Relaxed structures: P4/nmm NdOCl(001) on Pnma PbBi2S4(001)

3 cells of NdOCl(001) on 1 of PbBi2S4(001), with [100] along [010]; the film is strained by +1.2% and −2.8% in the plane and +1.1% along its normal. The learned potential PET-MAD placed the film on the substrate, for up to three pairs of terminations. DFT then relaxed up to 6 Å on each side of the interface, with the rest of the substrate held and the rest of the film rigid, and the same atoms of each slab alone.

The interface (16 Bi, 18 Cl, 18 Nd, 18 O, 8 Pb and 32 S atoms), relaxed in r2SCAN+rVV10:
110
Lattice="4.0817 0 0 0 11.7526 0 0 0 64" pbc="T T F"
S 1.02 11.451 7.311
S 3.063 3.12 7.563
Pb 1.024 8.902 8.516
Bi 3.062 0.795 8.711
S 3.059 6.433 9.025
Bi 1.026 4.331 9.072
S 3.061 9.724 10.271
S 1.018 1.959 10.643
Bi 3.064 6.978 11.683
S 1.022 5.214 11.787
Bi 1.02 10.943 12.102
Pb 3.061 2.912 12.649
S 1.02 8.674 13.342
S 3.061 0.205 13.534
S 3.061 6.081 14.601
S 1.02 2.798 14.793
Pb 3.061 8.789 15.486
Bi 1.02 5.085 16.119
Bi 3.061 1.201 16.283
S 1.02 11.126 16.372
S 1.02 7.811 17.52
S 3.061 3.942 17.878
S 3.061 0.627 19.026
Bi 1.02 10.552 19.115
Bi 3.061 6.668 19.279
Pb 1.02 2.964 19.912
S 3.061 8.954 20.605
S 1.02 5.671 20.797
S 1.02 11.547 21.864
S 3.061 3.078 22.056
Pb 1.02 8.84 22.749
Bi 3.061 0.791 23.382
Bi 1.02 4.675 23.546
S 3.061 6.503 23.634
S 3.061 9.818 24.783
S 1.02 1.934 25.141
S 1.02 5.25 26.289
Bi 3.061 7.077 26.378
Bi 1.02 10.961 26.542
Pb 3.061 2.912 27.175
S 1.02 8.674 27.868
S 3.061 0.205 28.06
S 3.061 6.081 29.127
S 1.02 2.798 29.319
Pb 3.061 8.789 30.012
Bi 1.017 5.08 30.586
S 1.01 11.115 30.813
Bi 3.043 1.18 30.926
S 1.048 7.809 31.997
S 3.068 3.872 32.426
Bi 0.991 10.326 33.485
S 3.007 0.636 33.619
Bi 3.067 6.691 33.907
Pb 1.014 3.022 34.274
S 2.997 9.077 34.895
S 1.083 5.614 35.37
Cl 3.254 3.204 37.238
Cl 3.4 11.281 37.424
Cl 3.303 7.344 37.589
Nd 1.272 5.361 38.741
Nd 1.285 1.396 38.829
Nd 1.285 9.257 38.841
O 3.316 5.316 39.935
O 3.324 1.424 40.008
O 1.275 3.389 39.974
O 1.277 7.282 40.042
O 3.326 9.266 40.028
O 1.292 11.212 40.058
Nd 3.318 3.391 41.183
Nd 3.32 7.276 41.194
Nd 3.329 11.216 41.241
Cl 1.282 1.417 42.549
Cl 1.282 5.335 42.549
Cl 1.282 9.252 42.549
Cl 3.322 3.376 44.293
Cl 3.322 7.294 44.293
Cl 3.322 11.211 44.293
Nd 1.282 1.417 45.636
Nd 1.282 5.335 45.636
Nd 1.282 9.252 45.636
O 3.322 1.417 46.822
O 3.322 5.335 46.822
O 3.322 9.252 46.822
O 1.282 3.376 46.86
O 1.282 7.293 46.86
O 1.282 11.211 46.86
Nd 3.322 3.376 48.045
Nd 3.322 7.293 48.045
Nd 3.322 11.211 48.045
Cl 1.282 1.417 49.389
Cl 1.282 5.335 49.389
Cl 1.282 9.252 49.389
Cl 3.322 3.376 51.133
Cl 3.322 7.294 51.133
Cl 3.322 11.211 51.133
Nd 1.285 1.419 52.533
Nd 1.285 5.336 52.533
Nd 1.285 9.254 52.533
O 3.328 1.418 53.771
O 1.287 3.377 53.803
O 3.328 5.336 53.771
O 1.287 7.294 53.803
O 3.328 9.253 53.771
O 1.287 11.212 53.803
Nd 3.325 3.376 55.046
Nd 3.325 7.294 55.046
Nd 3.325 11.211 55.046
Cl 1.282 1.42 56.495
Cl 1.282 5.338 56.495
Cl 1.282 9.255 56.495

The strained slab of P4/nmm NdOCl(001) alone (18 Cl, 18 Nd and 18 O atoms), relaxed in r2SCAN+rVV10:
54
Lattice="4.0817 0 0 0 11.7526 0 0 0 33.6" pbc="T T F"
Cl 3.32 3.344 7.333
Cl 3.321 7.261 7.333
Cl 3.32 11.179 7.333
Nd 1.279 1.385 8.76
Nd 1.279 5.302 8.76
Nd 1.279 9.22 8.76
O 3.32 1.385 9.942
O 3.32 5.302 9.942
O 3.32 9.22 9.942
O 1.279 3.343 9.979
O 1.279 7.261 9.979
O 1.279 11.178 9.979
Nd 3.32 3.343 11.162
Nd 3.32 7.261 11.162
Nd 3.32 11.178 11.162
Cl 1.278 1.384 12.508
Cl 1.278 5.302 12.508
Cl 1.278 9.219 12.508
Cl 3.319 3.343 14.252
Cl 3.319 7.261 14.252
Cl 3.319 11.178 14.252
Nd 1.278 1.384 15.595
Nd 1.278 5.301 15.595
Nd 1.278 9.219 15.595
O 3.319 1.384 16.781
O 1.278 3.343 16.819
O 3.319 5.302 16.781
O 1.278 7.26 16.819
O 3.319 9.219 16.781
O 1.278 11.178 16.819
Nd 3.319 3.343 18.004
Nd 3.319 7.26 18.004
Nd 3.319 11.178 18.004
Cl 1.278 1.384 19.348
Cl 1.278 5.302 19.348
Cl 1.278 9.219 19.348
Cl 3.319 3.343 21.092
Cl 3.319 7.261 21.092
Cl 3.319 11.178 21.092
Nd 1.282 1.386 22.492
Nd 1.282 5.303 22.492
Nd 1.282 9.221 22.492
O 3.325 1.385 23.73
O 3.325 5.303 23.73
O 3.325 9.22 23.73
O 1.284 3.344 23.761
O 1.284 7.261 23.761
O 1.284 11.179 23.761
Nd 3.322 3.343 25.005
Nd 3.322 7.261 25.005
Nd 3.322 11.178 25.005
Cl 1.279 1.387 26.453
Cl 1.279 5.305 26.453
Cl 1.279 9.222 26.453
